Relaxed structures from a DFT study of the aqueous cleavage of the Zn-O bond of Zn(OH)(H2O)2-OZn(OH)(H2O)2 (a cluster model of an oxide of In, Ga, Zn or Sn, such as IGZO or ITO) by H2SO4; 3 further explicit waters, its parts already together

They can include metastable forms and fragments. Learned potentials proposed many of the starting structures.

The reactants' complex (18 H, 14 O, 1 S and 2 Zn atoms, singlet), relaxed in B3LYP-D4 in a continuum of water:
35
pbc="F F F"
O -1.019 -1.608 1.342
Zn 0.687 -0.553 1.77
O 0.108 0.176 3.562
O 2.11 -1.821 1.392
O 0.894 0.914 0.477
Zn 1.637 0.279 -1.204
O 0.322 -1.022 -2.019
O 3.242 -0.781 -0.623
O 1.975 1.722 -2.545
O -2.108 0.015 -1.782
S -2.568 0.947 -0.717
O -3.809 1.621 -1.118
O -2.797 0.164 0.546
O -1.495 1.955 -0.443
O -0.189 3.169 -2.473
O 0.544 -3.148 -0.36
O -2.195 1.287 2.967
H -1.721 -1.005 0.962
H -0.784 0.63 3.418
H 0.7 0.847 3.938
H 1.151 2.312 -2.607
H 2.602 -2.164 2.151
H 0.358 -1.871 -1.506
H 2.918 -1.278 0.225
H 3.537 -1.456 -1.255
H 2.162 1.408 -3.444
H 0.03 1.337 0.267
H -0.787 -2.271 0.658
H -0.726 2.729 -1.762
H -0.731 3.115 -3.275
H -0.605 -0.662 -1.91
H 0.688 -4.084 -0.565
H 1.245 -2.875 0.289
H -2.451 0.92 2.083
H -2.925 1.054 3.561

The products' complex (18 H, 14 O, 1 S and 2 Zn atoms, singlet), relaxed in B3LYP-D4 in a continuum of water:
35
pbc="F F F"
O 3.315 1.598 1.968
Zn 1.863 0.666 0.874
O 1.891 1.332 -1.013
O 2.371 -1.28 0.795
O 0.259 0.886 1.932
Zn -1.052 -1.559 -0.29
O -1.082 -1.257 1.707
O 0.647 -2.359 -0.745
O -2.824 -2.404 -0.748
O -1.039 0.137 -1.295
S -1.561 1.544 -1.116
O -1.857 1.78 0.31
O -0.491 2.456 -1.589
O -2.78 1.691 -1.94
O -4.306 -0.59 -1.945
O 1.527 2.317 3.804
O 1.954 -0.853 -2.532
H 3.759 2.341 1.528
H 1.048 1.81 -1.247
H 1.932 0.548 -1.639
H -2.771 -3.204 -1.295
H 1.715 -1.797 0.189
H -1.967 -1.1 2.071
H 3.261 -1.442 0.443
H 0.65 -3.326 -0.785
H -3.413 -1.751 -1.247
H -0.413 1.398 1.435
H 2.826 1.978 2.756
H -4.5 -0.807 -2.87
H -3.775 0.246 -1.98
H -0.527 -0.399 1.895
H 0.907 1.789 3.223
H 1.566 1.841 4.648
H 1.433 -1.484 -1.96
H 1.432 -0.747 -3.342

An intermediate (18 H, 14 O, 1 S and 2 Zn atoms, singlet), relaxed in B3LYP-D4 in a continuum of water:
35
pbc="F F F"
O -1.214 -1.317 1.558
Zn 0.742 -0.679 1.824
O 0.488 0.089 3.673
O 1.812 -2.185 1.258
O 1.038 0.758 0.521
Zn 0.773 0.149 -1.346
O -0.61 -1.356 -1.689
O 2.363 -1.256 -1.125
O 1.655 0.909 -3.025
O -0.887 1.492 -1.644
S -1.98 1.624 -0.607
O -2.44 0.242 -0.275
O -1.389 2.255 0.602
O -3.072 2.429 -1.154
O 0.231 3.122 -3.489
O -0.181 -3.408 0.023
O -1.59 1.637 3.248
H -1.7 -0.71 0.939
H -0.302 0.715 3.596
H 1.231 0.622 4.001
H 2.618 1.012 -2.97
H 2.465 -2.521 1.887
H -0.44 -2.176 -1.156
H 2.271 -1.693 -0.218
H 2.336 -1.976 -1.773
H 1.278 1.796 -3.287
H 0.377 1.459 0.685
H -1.155 -2.174 1.083
H 0.591 3.942 -3.118
H -0.34 2.742 -2.78
H -1.443 -0.98 -1.327
H -0.183 -4.367 -0.113
H 0.663 -3.171 0.503
H -1.593 1.82 2.275
H -2.412 1.154 3.42

An intermediate (18 H, 14 O, 1 S and 2 Zn atoms, singlet), relaxed in B3LYP-D4 in a continuum of water:
35
pbc="F F F"
O 3.645 1.276 1.63
Zn 2.829 0.438 0.106
O 2.738 1.705 -1.508
O 3.026 -1.369 -0.542
O 0.8 0.478 0.724
Zn -0.486 -1.244 0.069
O -1.618 -0.828 1.731
O 0.98 -2.586 0.197
O -2.064 -2.416 -0.681
O -0.381 -0.346 -1.725
S -0.688 1.082 -2.108
O -0.842 1.865 -0.845
O 0.45 1.604 -2.892
O -1.934 1.11 -2.89
O -3.753 -0.529 -1.613
O -3.111 1.056 0.642
O 1.52 1.068 3.184
H 4.46 0.828 1.895
H 2.871 2.637 -1.274
H 1.897 1.676 -2.048
H -2.76 -1.806 -1.049
H 3.849 -1.777 -0.236
H -2.252 -0.101 1.441
H 1.895 -2.127 -0.087
H 1.108 -2.94 1.091
H -2.512 -2.955 -0.011
H 0.262 1.203 0.307
H 2.423 1.144 2.744
H -4.561 -0.729 -2.11
H -3.201 0.042 -2.199
H -1.099 -0.45 2.459
H -2.371 1.477 0.151
H -3.57 0.531 -0.048
H 0.866 0.671 1.707
H 1.585 0.312 3.787

A reactant or product on its own (6 H, 7 O, 1 S and 1 Zn atoms, singlet), relaxed in B3LYP-D4 in a continuum of water:
15
pbc="F F F"
O 3.385 0.569 0.958
S 2.082 0.656 0.308
O 2.168 0.393 -1.152
O 1.421 1.963 0.555
O 1.173 -0.429 0.907
Zn -0.655 -0.53 0.188
O -1.193 1.391 0.535
O -2.032 -1.8 0.828
O -0.167 -0.771 -1.76
H -0.308 1.852 0.55
H -1.729 1.824 -0.149
H -2.288 -1.717 1.764
H -1.861 -2.746 0.675
H -0.728 -0.316 -2.41
H 0.732 -0.34 -1.797
